Relaxed structures from a DFT study of the reaction Si-H + NH3 → Si-NH2 + H2 of one molecule with one Si-H bond in hydrogenated amorphous silicon nitride (SiN:H) with 20% H (modelled as Si44N62H26)

They can include metastable forms, forms that only their symmetry keeps from distorting, and reference structures, such as a clean host or a free molecule. Many lattices were held, and may come from another functional. Learned potentials proposed many of the starting structures, and made any amorphous part.

A cell of the film after the reaction, with the volatile product taken out (27 H, 63 N and 44 Si atoms), relaxed in r2SCAN+rVV10:
134
Lattice="11.0636 -0.2972 -0.3035 -0.2843 11.68 0.162 -0.305 0.1654 11.3436" pbc="T T T"
N 9.25 0.92 0.107
Si 2.822 8.065 0.344
N 4.498 8.703 0.351
N 6.192 4.727 0.596
N 0.944 0.369 0.664
N 1.29 5.21 0.688
N 6.364 0.085 0.764
Si 4.759 0.964 0.889
N 10.294 3.417 0.979
Si 0.859 3.595 0.962
Si 1.637 10.666 0.978
Si 6.659 3.072 1.102
H 9.826 4.307 1.079
H 5.439 5.101 1.18
Si 10.411 8.096 1.192
Si 9.492 2.012 1.424
H 9.059 8.632 1.398
N 3.238 11.475 1.444
H 6.976 9.067 1.626
H 8.887 10.547 1.758
N 2.255 7.424 1.945
N 5.397 2.245 2.022
N 0.463 9.649 1.959
N 1.847 2.683 2.078
N 8.076 2.72 2.074
Si 1.049 6.154 2.123
N 10.538 6.612 2.059
Si 4.84 8.731 2.079
Si 1.103 1.125 2.258
N 6.362 9.38 2.393
Si 6.701 11.075 2.424
N 8.364 11.09 2.443
N 10.599 1.188 2.53
H 7.61 5.357 2.496
H 4.869 7.319 2.545
H 3.667 4.27 3.143
Si 3.176 11.163 3.128
N 8.29 5.18 3.241
H 7.728 8.159 3.226
N 3.616 9.462 3.162
Si 9.724 0.055 3.431
Si 2.325 3.691 3.392
Si 9.406 6.463 3.41
N 1.184 5.022 3.474
Si 2.553 8.136 3.545
N 1.496 11.522 3.455
Si 0.507 10.105 3.602
N 6.653 0.204 3.736
Si 5.747 1.7 3.66
Si 8.384 3.505 3.655
N 8.576 7.912 3.747
N 4.189 0.716 3.814
N 10.188 10.299 4.099
H 3.181 7.113 4.403
N 1.149 8.726 4.41
N 7.128 2.731 4.512
N 9.938 3.424 4.545
N 10.455 6.195 4.736
N 2.298 2.733 4.829
Si 9.036 9.187 4.779
N 9.133 0.74 4.887
Si 0.13 4.974 4.895
Si 3.494 1.508 5.098
Si 7.586 -0.03 5.196
H 4.769 3.458 5.244
H 6.801 9.397 5.201
N 4.939 2.453 5.339
N 7.633 9.959 5.389
Si 0.21 7.883 5.631
Si 9.906 2.09 5.692
N 10.029 8.565 6.025
Si 6.543 2.375 6.107
N 1.164 4.812 6.281
Si 1.755 3.223 6.401
H -0.167 11.496 6.414
N 3.209 0.606 6.517
N 6.765 0.636 6.609
H 2.47 11.375 6.662
N 0.404 2.239 6.808
H 8.988 2.356 6.813
H 1.729 9.963 6.817
H 7.609 4.282 6.895
N 1.279 7.483 6.863
N 6.916 3.602 7.182
N 3.175 3.157 7.437
Si 10.059 9.54 7.446
N -0.332 11.391 7.415
Si 1.46 5.951 7.531
H 7.762 9.192 7.595
Si 1.6 8.871 7.794
Si 3.431 1.484 7.952
H 6.355 3.909 7.972
N 3.164 5.956 8.014
Si 0.459 1.108 8.128
N 8.511 9.511 8.203
H 4.614 9.741 8.21
Si 6.229 0.062 8.284
N 5.066 1.387 8.614
Si 3.561 4.4 8.569
N 3.069 8.692 8.618
H 9.417 1.026 8.686
N 0.21 9.15 8.761
N 5.32 10.099 8.856
N 2.027 1.297 8.983
N 0.561 5.751 9.019
N 10.372 1.071 9.056
H -0.28 6.324 9.054
Si 3.55 7.146 9.201
N 5.123 4.236 9.288
H 3.034 9.4 9.366
N 7.501 0.017 9.49
Si 8.128 10.148 9.739
N 5.191 7.134 9.769
Si 5.205 2.584 9.907
N 2.515 4.167 9.891
H 7.317 5.607 9.879
H 0.049 3.017 10.172
Si 2.25 2.493 10.287
Si 5.891 5.526 10.253
Si 5.432 8.877 10.286
Si 1.585 5.525 10.428
Si -0.068 9.395 10.396
N 9.74 10.34 10.422
N 2.541 6.934 10.583
Si 10.326 0.356 10.652
H 10.449 6.812 10.707
N 7.083 9.124 10.711
N 3.847 2.093 10.916
N 6.609 2.485 10.86
N 0.697 2.82 10.939
N 10.263 7.79 10.889
Si 7.297 0.885 10.986
H 7.579 8.302 11.059
N 1.548 9.642 11.102

A cell of the film with the gas or its products, at a minimum along the reaction's path (29 H, 63 N and 44 Si atoms), relaxed in r2SCAN+rVV10:
136
Lattice="10.9457 0.0126 0.1342 0.0137 10.8447 -0.291 0.1327 -0.2902 11.6509" pbc="T T T"
N 7.564 4.144 0.002
Si 2.004 7.404 0.02
Si 4.679 0.733 0.112
N 9.825 9.183 0.052
N 3.505 6.444 0.193
N 4.398 3.995 0.258
N 6.457 6.524 0.419
N 0.912 3.094 0.474
N 9.405 6.386 0.467
H 1.899 2.801 0.566
Si 6.035 3.33 0.561
Si 7.886 5.61 0.868
H 7.965 0.02 1.064
Si 0.046 1.69 1.051
Si 10.106 7.863 1.155
N 4.989 8.675 1.224
N 1.136 0.327 1.31
N 0.908 7.539 1.346
Si 3.717 5.224 1.388
H 1.601 4.324 1.566
N 4.553 0.555 1.821
Si 5.782 7.274 1.824
H 3.116 2.659 2.046
N 2.271 4.846 2.165
N 5.747 3.174 2.339
Si 4.367 9.87 2.317
H 9.041 2.134 2.411
H 9.362 8.043 2.392
H 7.438 8.677 2.444
N 7.655 5.194 2.55
N 4.919 5.863 2.51
N 10.034 2.019 2.628
Si 4.332 2.103 2.617
Si 1.456 10.601 2.596
N 2.737 9.443 2.654
Si 1.541 8.13 2.855
N 6.879 7.992 2.964
Si 6.079 4.699 3.15
H 8.281 5.608 3.234
N 0.374 9.366 3.15
H 0.149 4.782 3.611
Si 1.607 5.06 3.712
N 1.201 1.147 3.867
N 5.146 10.038 3.862
N 1.857 6.813 3.991
Si 10.417 1.383 4.196
H 9.115 7.643 4.169
N 3.906 1.749 4.258
Si 6.168 8.742 4.352
N 9.253 0.079 4.478
H 4.492 7.13 4.618
Si 10.294 9.552 4.583
H 8.711 3.474 4.733
Si 2.278 2.054 4.909
N 2.173 3.85 4.893
N 6.051 4.594 4.895
Si 5.085 0.727 4.985
N 6.63 1.467 4.965
H 1.882 7.165 4.95
N 9.578 8.073 4.972
N 5.354 7.406 5.096
H 3.062 4.146 5.318
N 7.273 9.437 5.429
Si 7.828 0.229 5.506
Si 6.652 3.116 5.662
N 8.345 3.374 5.682
N 10.592 1.962 5.848
Si 6.15 6.12 5.903
N 0.203 9.966 5.879
H 3.019 9.582 5.963
H 9.472 4.603 6.088
H 10.488 5.933 6.072
Si 8.396 8.211 6.246
N 7.706 6.64 6.443
N 2.042 1.228 6.501
N 4.667 0.752 6.628
H 0.117 9.277 6.623
Si 0.397 0.724 6.74
Si 9.208 2.329 6.742
N 10.079 5.211 6.673
H 5.511 8.882 6.907
Si 3.176 0.013 6.976
N 8.306 0.876 7.047
H 10.826 4.647 7.082
H 9.667 7.336 7.168
N 6.071 3.15 7.32
N 5.436 5.87 7.441
H 2.73 6.706 7.354
N 8.594 9.128 7.678
Si 8.877 6.135 7.787
N 5.16 8.716 7.846
Si 5.209 1.783 7.929
H 9.614 3.056 7.93
H 0.997 5.358 8.102
Si 6.237 4.634 8.316
N 3.021 6.758 8.333
Si 8.842 -0.122 8.385
N 10.466 0.525 8.425
Si 4.717 7.162 8.386
H 7.68 2.406 8.507
H 8.589 8.57 8.531
N 3.288 -0.176 8.681
N 7.92 4.891 8.713
N 6.026 0.574 8.831
Si 4.965 10.105 8.81
N 4.04 2.4 9.093
H 10.214 7.539 9.082
Si 1.921 5.741 9.174
H 1.469 9.548 9.219
N 9.645 6.712 9.255
N 7.903 2.351 9.494
Si 2.887 1.234 9.594
N 1.295 1.898 9.583
N 5.332 4.686 9.769
N 8.283 10.596 9.809
Si 0.157 0.657 9.854
N 2.355 4.297 10.039
N 5.104 7.341 10.048
N 1.002 10.054 9.971
Si 7.076 0.995 10.112
Si 8.508 3.81 10.054
Si 3.995 3.723 10.185
N 10.295 4.145 10.265
Si 0.927 3.337 10.455
N 1.033 6.527 10.45
N 5.208 9.909 10.523
Si 10.349 5.883 10.587
Si 5.277 5.949 10.956
H 10.756 8.943 11.044
N 3.201 0.739 11.215
Si 4.579 8.499 11.21
N 2.851 8.675 11.32
Si 2.11 10.237 11.292
Si 9.095 10.361 11.339
N 10.18 0.901 11.472
N 6.146 1.498 11.476

A cell of the film with the gas or its products, at a minimum along the reaction's path (29 H, 63 N and 44 Si atoms), relaxed in r2SCAN+rVV10:
136
Lattice="10.9457 0.0126 0.1342 0.0137 10.8447 -0.291 0.1327 -0.2902 11.6509" pbc="T T T"
N 7.57 4.098 -0.01
Si 1.999 7.356 -0.036
N 9.843 9.127 -0.008
Si 4.692 0.704 0.085
N 3.506 6.401 0.193
N 4.424 3.948 0.271
N 9.39 6.368 0.37
N 6.458 6.495 0.417
H 1.863 2.724 0.527
N 0.884 3.052 0.466
Si 6.063 3.28 0.56
H 7.946 10.767 0.669
Si 7.888 5.59 0.824
Si 10.953 1.659 1.149
Si 10.109 7.809 1.103
N 4.982 8.655 1.209
N 1.109 0.294 1.266
N 0.911 7.487 1.293
Si 3.75 5.188 1.4
H 1.678 4.193 1.598
N 4.585 0.536 1.796
Si 5.798 7.271 1.818
H 3.132 2.592 1.978
N 2.336 4.731 2.196
N 5.775 3.15 2.343
H 9.355 7.965 2.339
Si 4.363 9.865 2.296
H 9.003 2.064 2.393
H 7.422 8.722 2.409
N 7.675 5.227 2.513
N 4.963 5.848 2.512
N 10.005 2.001 2.586
Si 4.349 2.088 2.582
N 2.728 9.45 2.613
Si 1.434 10.59 2.556
Si 1.553 8.115 2.788
N 6.878 8.035 2.943
H 8.507 4.918 3.014
Si 6.131 4.692 3.146
N 0.35 9.331 3.065
H 0.115 4.998 3.526
Si 1.6 5.089 3.677
N 1.195 1.139 3.817
N 5.134 10.059 3.85
N 1.953 6.828 3.897
Si 10.413 1.415 4.169
N 3.908 1.774 4.224
H 9.236 7.489 4.186
Si 6.165 8.772 4.326
N 9.239 0.101 4.44
Si 10.274 9.573 4.492
H 4.606 7.062 4.631
Si 2.278 2.063 4.855
N 1.981 3.822 4.883
N 6.16 4.626 4.899
H 2.06 7.174 4.856
N 9.558 8.095 4.942
Si 5.087 0.759 4.968
N 6.645 1.496 4.986
N 5.439 7.413 5.118
N 7.253 9.487 5.422
Si 7.85 0.282 5.501
H 8.774 4.265 5.489
Si 6.688 3.136 5.693
H 1.426 3.977 5.732
N 10.595 1.974 5.82
N 8.346 3.418 5.844
H 0.088 7.376 5.827
N 0.19 10.017 5.753
Si 6.25 6.128 5.926
H 2.98 9.588 5.943
Si 8.34 8.293 6.142
H 0.727 9.27 6.192
N 2.051 1.249 6.462
N 7.822 6.693 6.536
N 0.823 7.217 6.534
N 4.66 0.733 6.604
H 0.907 6.203 6.604
Si 0.411 0.731 6.676
Si 9.281 2.38 6.802
H 5.209 8.807 6.832
Si 3.164 0.026 6.945
N 8.368 0.872 7.047
H 9.835 5.17 7.055
N 6.001 3.124 7.319
N 5.516 5.864 7.443
H 0.389 7.477 7.423
H 2.592 7.012 7.508
N 8.851 8.99 7.609
Si 8.781 5.861 7.835
N 5.124 8.663 7.835
Si 5.183 1.751 7.924
H 9.803 3.009 8.005
Si 8.965 10.645 8.028
H 0.989 5.16 8.117
Si 6.169 4.565 8.328
N 10.539 0.476 8.379
N 3.05 6.667 8.363
Si 4.722 7.102 8.399
H 8.291 8.579 8.362
H 7.705 2.343 8.499
N 3.273 -0.19 8.648
N 6.011 0.528 8.797
N 7.833 4.779 8.789
Si 4.939 10.068 8.782
H 9.915 7.643 9.02
N 4.035 2.363 9.111
Si 1.929 5.649 9.148
N 9.599 6.684 9.123
H 1.475 9.522 9.187
N 7.947 2.259 9.48
Si 2.877 1.203 9.591
N 1.292 1.875 9.584
N 8.297 10.49 9.708
Si 0.168 0.623 9.825
N 5.264 4.674 9.762
N 1.012 10.021 9.945
N 5.15 7.316 10.049
Si 7.091 0.913 10.062
Si 8.51 3.717 10.073
N 2.35 4.253 10.084
Si 3.979 3.673 10.216
N 10.279 4.121 10.232
N 1.017 6.497 10.377
Si 0.908 3.31 10.454
Si 10.33 5.877 10.484
N 5.206 9.878 10.492
Si 5.269 5.922 10.959
H 10.798 8.914 11.018
N 3.204 0.697 11.204
Si 4.583 8.47 11.192
N 2.853 8.631 11.284
Si 2.111 10.195 11.271
Si 9.095 10.283 11.26
N 10.15 0.852 11.423
N 6.174 1.453 11.442

A cell of the film with the gas or its products, at a minimum along the reaction's path (29 H, 63 N and 44 Si atoms), relaxed in r2SCAN+rVV10:
136
Lattice="10.9457 0.0126 0.1342 0.0137 10.8447 -0.291 0.1327 -0.2902 11.6509" pbc="T T T"
N 7.534 4.112 -0.013
Si 1.959 7.369 -0.012
N 9.796 9.144 0.02
Si 4.652 0.708 0.111
N 3.47 6.417 0.194
N 4.387 3.967 0.279
N 9.35 6.378 0.371
N 6.416 6.505 0.424
N 0.838 3.066 0.488
H 1.823 2.77 0.585
Si 6.023 3.291 0.574
H 7.906 10.788 0.694
Si 7.848 5.596 0.829
Si 10.06 7.819 1.115
Si 10.916 1.668 1.175
N 4.938 8.659 1.227
N 1.075 0.304 1.295
N 0.862 7.501 1.311
Si 3.701 5.205 1.401
H 1.584 4.311 1.561
N 4.522 0.541 1.822
Si 5.756 7.275 1.828
H 3.093 2.646 2.045
N 2.25 4.83 2.165
Si 4.31 9.86 2.317
H 8.966 2.082 2.418
N 5.734 3.152 2.359
H 9.314 7.961 2.358
H 7.385 8.718 2.43
N 7.632 5.228 2.518
N 4.914 5.853 2.523
N 9.967 2.001 2.611
Si 4.306 2.091 2.622
N 2.677 9.433 2.64
Si 1.392 10.591 2.585
Si 1.483 8.11 2.823
H 8.455 4.899 3.023
N 6.839 8.028 2.957
N 0.305 9.341 3.107
Si 6.089 4.695 3.154
H 0.107 4.743 3.581
Si 1.556 5.044 3.702
N 1.151 1.144 3.849
N 5.084 10.038 3.866
N 1.787 6.801 3.968
Si 10.362 1.415 4.196
H 9.175 7.537 4.208
N 3.871 1.746 4.262
Si 6.121 8.761 4.34
N 9.203 0.091 4.462
Si 10.245 9.563 4.55
H 4.562 7.059 4.612
Si 2.233 2.048 4.897
N 2.14 3.842 4.878
N 6.095 4.622 4.91
H 1.778 7.15 4.929
Si 5.043 0.727 4.995
N 6.591 1.468 4.991
N 9.529 8.086 4.995
N 5.379 7.407 5.123
H 3.045 4.13 5.273
N 7.205 9.484 5.434
Si 7.806 0.273 5.508
Si 6.646 3.114 5.679
N 8.309 3.331 5.726
H 8.759 4.248 5.662
N 10.58 1.963 5.845
N 0.165 9.999 5.819
H 10.09 5.994 5.856
Si 6.2 6.131 5.933
H 2.955 9.555 5.975
Si 8.286 8.306 6.169
N 2.022 1.225 6.492
H 0.191 9.274 6.528
N 4.626 0.708 6.633
N 7.733 6.73 6.561
Si 0.38 0.729 6.715
N 9.963 5.374 6.654
Si 9.224 2.363 6.773
H 0.546 7.404 6.833
H 10.84 4.945 6.929
H 5.196 8.831 6.856
Si 3.127 -0.004 6.973
N 8.324 0.857 7.057
H 1.152 7.691 7.166
N 5.966 3.121 7.314
H 2.866 6.355 7.325
N 5.461 5.849 7.444
N 8.833 9.004 7.618
Si 8.78 5.91 7.795
Si 5.152 1.747 7.935
N 5.109 8.669 7.855
H 9.693 3.029 7.978
H 0.987 5.2 8.108
Si 8.9 -0.195 8.343
Si 6.157 4.563 8.323
N 3.041 6.594 8.305
N 10.489 0.489 8.408
Si 4.701 7.107 8.403
H 8.453 8.513 8.43
H 7.713 2.306 8.498
N 3.239 -0.202 8.679
N 7.843 4.791 8.741
N 5.975 0.533 8.823
Si 4.91 10.07 8.808
H 10.193 7.473 8.855
N 3.998 2.366 9.116
N 9.589 6.696 9.118
Si 1.896 5.655 9.165
H 1.434 9.529 9.216
N 7.888 2.279 9.495
Si 2.844 1.204 9.607
N 1.259 1.875 9.603
N 8.258 10.507 9.734
N 5.266 4.662 9.773
Si 0.128 0.63 9.85
N 0.969 10.027 9.972
Si 7.05 0.927 10.086
Si 8.483 3.732 10.065
N 2.317 4.256 10.1
N 5.08 7.317 10.057
Si 3.953 3.68 10.218
N 10.253 4.125 10.242
N 0.993 6.515 10.385
Si 0.878 3.31 10.472
Si 10.297 5.886 10.488
N 5.172 9.879 10.52
Si 5.23 5.92 10.964
H 10.74 8.917 11.029
N 3.168 0.705 11.223
Si 4.538 8.473 11.212
N 2.81 8.643 11.305
Si 2.07 10.209 11.294
Si 9.053 10.299 11.286
N 10.114 0.863 11.448
N 6.133 1.458 11.468

A cell of the film after the reaction, with the volatile product taken out (27 H, 63 N and 44 Si atoms), relaxed in r2SCAN+rVV10:
134
Lattice="10.9457 0.0126 0.1342 0.0137 10.8447 -0.291 0.1327 -0.2902 11.6509" pbc="T T T"
N 7.531 4.112 -0.018
Si 1.957 7.369 -0.01
N 9.799 9.145 0.022
Si 4.653 0.706 0.11
N 3.466 6.414 0.195
N 4.38 3.965 0.274
N 9.346 6.379 0.369
N 6.412 6.504 0.42
N 0.841 3.07 0.477
H 1.827 2.776 0.577
Si 6.018 3.292 0.569
H 7.91 10.791 0.698
Si 7.845 5.596 0.825
Si 10.06 7.817 1.115
Si 10.922 1.67 1.173
N 4.938 8.657 1.224
N 1.079 0.303 1.296
N 0.861 7.498 1.314
Si 3.699 5.202 1.401
H 1.583 4.313 1.561
N 4.521 0.539 1.821
Si 5.755 7.273 1.826
H 3.09 2.642 2.044
N 2.25 4.827 2.169
Si 4.311 9.858 2.315
H 8.976 2.094 2.421
N 5.73 3.153 2.355
H 9.313 7.962 2.358
H 7.384 8.716 2.428
N 7.63 5.228 2.514
N 4.913 5.851 2.522
N 9.975 1.994 2.614
Si 4.304 2.089 2.621
N 2.679 9.425 2.64
Si 1.395 10.583 2.584
Si 1.484 8.102 2.826
H 8.455 4.918 3.027
N 6.838 8.025 2.956
N 0.309 9.334 3.113
Si 6.089 4.694 3.153
H 0.104 4.732 3.576
Si 1.551 5.033 3.705
N 1.155 1.132 3.852
N 5.086 10.038 3.863
N 1.778 6.793 3.975
Si 10.367 1.402 4.199
H 9.159 7.533 4.207
N 3.874 1.744 4.262
Si 6.119 8.758 4.337
N 9.211 0.075 4.471
H 4.556 7.059 4.613
Si 10.253 9.546 4.56
Si 2.235 2.037 4.899
N 2.133 3.83 4.882
N 6.102 4.619 4.91
H 1.749 7.143 4.934
Si 5.049 0.727 4.993
N 6.599 1.466 4.989
N 9.521 8.074 4.996
N 5.376 7.404 5.121
H 3.028 4.125 5.294
N 7.201 9.48 5.435
Si 7.809 0.266 5.51
Si 6.66 3.113 5.678
N 8.324 3.325 5.728
H 8.78 4.243 5.676
N 0.186 9.952 5.838
N 10.586 1.936 5.852
Si 6.193 6.128 5.933
H 10.127 6.055 5.897
H 2.982 9.54 5.975
Si 8.28 8.301 6.171
N 2.027 1.202 6.488
N 4.633 0.708 6.631
N 9.963 5.382 6.646
N 7.724 6.729 6.566
H 0.128 9.247 6.568
Si 0.388 0.699 6.718
Si 9.232 2.35 6.775
H 10.832 4.941 6.929
H 5.239 8.843 6.858
Si 3.14 -0.018 6.971
N 8.324 0.85 7.06
N 5.972 3.122 7.313
H 2.769 6.533 7.312
N 5.444 5.849 7.442
N 8.833 9.001 7.617
Si 8.78 5.91 7.793
Si 5.156 1.748 7.932
N 5.128 8.675 7.853
H 9.703 3.024 7.976
H 0.976 5.25 8.088
Si 8.911 10.646 8.057
Si 6.154 4.567 8.32
N 3.008 6.665 8.298
N 10.49 0.477 8.409
Si 4.689 7.118 8.392
H 8.461 8.506 8.431
H 7.705 2.313 8.498
N 3.246 -0.206 8.679
N 7.842 4.793 8.738
N 5.979 0.536 8.825
H 10.201 7.471 8.846
Si 4.918 10.071 8.809
N 3.999 2.366 9.111
Si 1.889 5.682 9.15
N 9.59 6.7 9.114
H 1.437 9.524 9.217
N 7.895 2.278 9.492
Si 2.847 1.201 9.602
N 1.261 1.875 9.597
N 8.258 10.506 9.737
Si 0.132 0.628 9.849
N 5.264 4.663 9.77
N 5.067 7.314 10.05
N 0.974 10.027 9.971
Si 7.053 0.929 10.087
Si 8.482 3.734 10.061
N 2.315 4.268 10.07
Si 3.949 3.683 10.208
N 10.252 4.128 10.235
N 0.988 6.517 10.389
Si 0.88 3.316 10.459
Si 10.295 5.888 10.487
N 5.175 9.877 10.521
Si 5.225 5.921 10.961
H 10.742 8.916 11.03
N 3.17 0.705 11.22
Si 4.535 8.472 11.209
N 2.809 8.643 11.309
Si 2.073 10.209 11.294
Si 9.056 10.3 11.288
N 10.119 0.864 11.448
N 6.134 1.458 11.468

A cell of the film after the gas was taken out (26 H, 62 N and 44 Si atoms), relaxed in r2SCAN+rVV10:
132
Lattice="10.9457 0.0126 0.1342 0.0137 10.8447 -0.291 0.1327 -0.2902 11.6509" pbc="T T T"
N 7.544 4.151 0
Si 1.978 7.409 -0.019
N 9.822 9.192 0.04
Si 4.674 0.75 0.113
N 3.485 6.454 0.197
N 4.386 4 0.278
N 9.361 6.431 0.363
N 6.425 6.547 0.415
N 0.864 3.119 0.481
H 1.851 2.831 0.579
Si 6.029 3.334 0.573
Si 7.86 5.645 0.823
H 7.919 -0.005 1.001
Si 10.085 7.858 1.125
Si 10.952 1.716 1.182
N 4.965 8.702 1.224
N 1.11 0.349 1.306
N 0.889 7.54 1.311
Si 3.717 5.245 1.405
H 1.598 4.367 1.567
N 4.547 0.585 1.825
Si 5.779 7.317 1.826
H 3.108 2.684 2.062
N 2.267 4.876 2.175
Si 4.351 9.903 2.322
H 9.006 2.114 2.434
N 5.751 3.198 2.358
H 9.352 7.987 2.379
H 7.421 8.755 2.409
N 7.648 5.28 2.514
N 4.936 5.894 2.525
N 10.007 2.036 2.627
Si 4.33 2.133 2.627
N 2.719 9.468 2.648
Si 1.434 10.626 2.592
Si 1.521 8.141 2.825
N 6.875 8.07 2.943
H 8.481 5.013 3.034
N 0.349 9.375 3.119
Si 6.112 4.737 3.155
H 0.128 4.776 3.6
Si 1.578 5.08 3.717
N 1.195 1.175 3.863
N 5.143 10.086 3.866
N 1.804 6.837 3.98
Si 10.409 1.44 4.208
N 3.916 1.785 4.27
H 9.365 7.457 4.304
Si 6.181 8.803 4.335
N 9.259 0.114 4.486
H 4.609 7.109 4.634
Si 10.305 9.586 4.573
Si 2.278 2.087 4.905
N 2.174 3.873 4.877
N 6.147 4.656 4.911
H 1.7 7.187 4.936
Si 5.099 0.776 4.998
N 6.653 1.522 5.005
N 9.613 8.111 5.045
N 5.444 7.447 5.124
H 3.051 4.18 5.317
N 7.267 9.512 5.439
Si 7.861 0.309 5.528
H 8.782 4.299 5.511
Si 6.694 3.165 5.706
N 8.353 3.446 5.849
N 0.233 10.017 5.846
N 10.61 1.998 5.855
Si 6.25 6.166 5.936
H 3.012 9.597 5.964
Si 8.347 8.32 6.181
N 2.062 1.265 6.498
N 4.67 0.754 6.635
N 7.812 6.723 6.55
H 0.2 9.306 6.571
Si 0.423 0.761 6.729
Si 9.288 2.417 6.822
H 5.278 8.888 6.858
Si 3.171 0.034 6.97
H 9.851 5.228 7.031
N 8.361 0.914 7.074
N 5.994 3.169 7.33
H 2.799 6.571 7.286
N 5.492 5.904 7.444
N 8.849 9.048 7.633
Si 8.794 5.892 7.829
Si 5.178 1.792 7.944
N 5.151 8.72 7.852
H 9.788 3.058 8.027
H 0.948 5.319 8.044
Si 6.162 4.614 8.34
N 3.03 6.695 8.275
Si 8.925 -0.15 8.359
N 10.52 0.521 8.417
Si 4.707 7.163 8.387
H 8.479 8.553 8.447
H 7.713 2.371 8.515
N 3.271 -0.161 8.677
N 6.006 0.579 8.83
N 7.828 4.843 8.805
H 10.21 7.53 8.826
Si 4.942 10.115 8.811
N 4.017 2.409 9.118
Si 1.883 5.726 9.112
N 9.618 6.747 9.096
H 1.453 9.563 9.226
N 7.929 2.314 9.504
Si 2.867 1.242 9.606
N 1.282 1.918 9.606
N 5.254 4.716 9.772
N 8.285 10.549 9.75
Si 0.154 0.671 9.861
N 5.076 7.361 10.047
N 0.994 10.07 9.981
Si 7.077 0.97 10.096
Si 8.497 3.771 10.089
N 2.317 4.319 10.051
Si 3.948 3.731 10.21
N 10.264 4.175 10.249
N 1.008 6.566 10.376
Si 0.894 3.363 10.459
Si 10.316 5.938 10.482
N 5.198 9.922 10.522
Si 5.233 5.971 10.961
H 10.765 8.964 11.048
N 3.192 0.745 11.223
Si 4.556 8.519 11.211
N 2.831 8.685 11.309
Si 2.096 10.251 11.301
Si 9.08 10.346 11.302
N 10.144 0.909 11.461
N 6.153 1.502 11.471

A cell of the film with the gas or its products, at a minimum along the reaction's path (29 H, 63 N and 44 Si atoms), relaxed in r2SCAN+rVV10:
136
Lattice="11.4759 -0.229 0.0506 -0.2291 11.1888 0.0693 0.0506 0.0698 11.2441" pbc="T T T"
N 1.001 3.931 0.082
N 10.68 1.501 0.251
H 2.96 1.739 0.26
Si 6.814 8.496 0.303
N 8.274 9.456 0.302
N 1.181 6.751 0.477
N 5.551 9.668 0.514
H 0.186 9.201 0.601
H 8.869 3.803 0.713
H 9.789 7.03 0.665
N 2.832 8.968 0.66
N 9.86 4.034 0.822
N 2.644 1.901 1.213
H 6.122 6.624 1.411
Si 1.555 3.208 1.535
N 6.661 7.452 1.642
H 5.059 1.128 1.688
Si 10.454 1.178 1.891
Si 8.809 9.708 1.995
Si 1.284 6.253 2.111
N 4.682 0.353 2.241
Si 5.512 10.134 2.229
N 10.3 10.628 2.333
H 9.111 1.582 2.38
N 2.012 4.675 2.356
Si 9.929 4.837 2.352
Si 2.863 8.981 2.399
Si 2.968 0.747 2.462
N 0.248 2.374 2.478
N 8.318 5.544 2.652
N 11.104 6.115 2.666
N 9.104 8.176 2.712
N 7.224 10.197 2.841
N 1.846 10.409 2.757
H 4.905 6.303 2.877
Si 7.758 7.146 2.878
N 2.237 7.441 2.937
H 2.757 4.642 3.048
N 4.519 8.957 3.047
Si 0.176 10.407 3.415
Si 10.347 7.383 3.619
N 2.491 1.805 3.772
Si 5.179 7.461 3.76
N 9.778 3.969 3.918
Si 0.814 2.015 4.02
H 4.75 0.785 4.215
Si 8.566 5.133 4.287
N 11.211 8.701 4.321
N 6.824 7.349 4.38
H 7.362 1.707 4.501
N 0.399 0.431 4.61
Si 2.573 7.235 4.595
Si 7.451 10.626 4.559
N 6.868 0.876 4.82
N 9.244 -0.043 4.939
N 9.527 6.493 4.853
H 9.756 10.458 5.01
H 5.446 4.829 5.121
H 7.425 4.755 5.091
N 4.199 7.087 5.108
N 4.418 0.772 5.183
N 0.503 3.243 5.22
N 1.792 5.863 5.27
N 2.099 8.72 5.318
Si 3.09 1.719 5.36
Si 10.324 3.576 5.494
N 3.322 3.385 5.753
Si 1.818 4.215 5.78
Si 0.491 8.802 5.852
N 7.021 9.571 5.915
H 2.788 9.079 5.973
Si 5.768 1.132 6.116
N 8.953 2.657 6.061
Si 7.134 7.858 6.078
Si 4.862 4.02 6.206
Si 0.606 0.372 6.339
Si 9.24 0.989 6.314
Si 9.948 6.418 6.501
N 2.073 1.163 6.611
N 6.025 2.793 6.583
N 0.006 7.392 6.736
Si 4.371 6.81 6.786
N 10.373 4.738 6.855
Si 1.42 6.451 6.861
N 8.509 7.222 7.012
N 0.358 9.973 7.048
N 10.742 0.888 7.136
Si 7.659 3.32 7.063
H 7.548 4.785 7.068
N 5.82 7.581 7.298
N 7.989 0.638 7.414
N 4.374 5.169 7.414
Si 6.83 10.403 7.446
N 5.529 0.019 7.474
N 1.494 4.735 7.485
N 2.824 7.304 7.452
H 2.296 1.441 7.563
H 8.377 7.403 8.008
Si 11.27 4.262 8.321
Si 3.054 4.8 8.491
H 4.385 1.99 8.638
N 7.998 2.952 8.716
Si 10.826 1.056 8.84
Si 0.218 9.726 8.784
Si 5.973 8.19 8.92
N 7.201 9.473 8.861
Si 5.067 0.736 8.994
Si 7.942 1.287 9.034
H 3.181 3.46 9.073
Si 2.84 7.659 9.11
N 0.652 0.214 9.249
N 10.956 2.766 9.183
H 7.656 3.614 9.404
N 10.132 9.014 9.358
N 4.328 8.455 9.521
N 1.447 8.654 9.55
N 9.32 0.409 9.589
N 11.379 5.345 9.553
N 2.716 5.967 9.707
H 2.792 11.148 9.778
N 6.521 0.968 9.92
H 10.035 8.075 9.893
Si 8.755 9.887 9.857
N 3.755 11.106 10.123
H 0.821 0.315 10.254
N 6.694 7.395 10.257
Si 1.213 5.578 10.55
H 10.142 6.118 10.59
H 6.179 6.581 10.59
H 6.571 0.31 10.703
H 10.047 1.035 10.938
Si 10.969 3.191 10.928
H 8.605 6.667 10.896
N 9.591 6.908 10.943
Si 4.129 9.591 10.859
Si 1.35 8.476 11.283
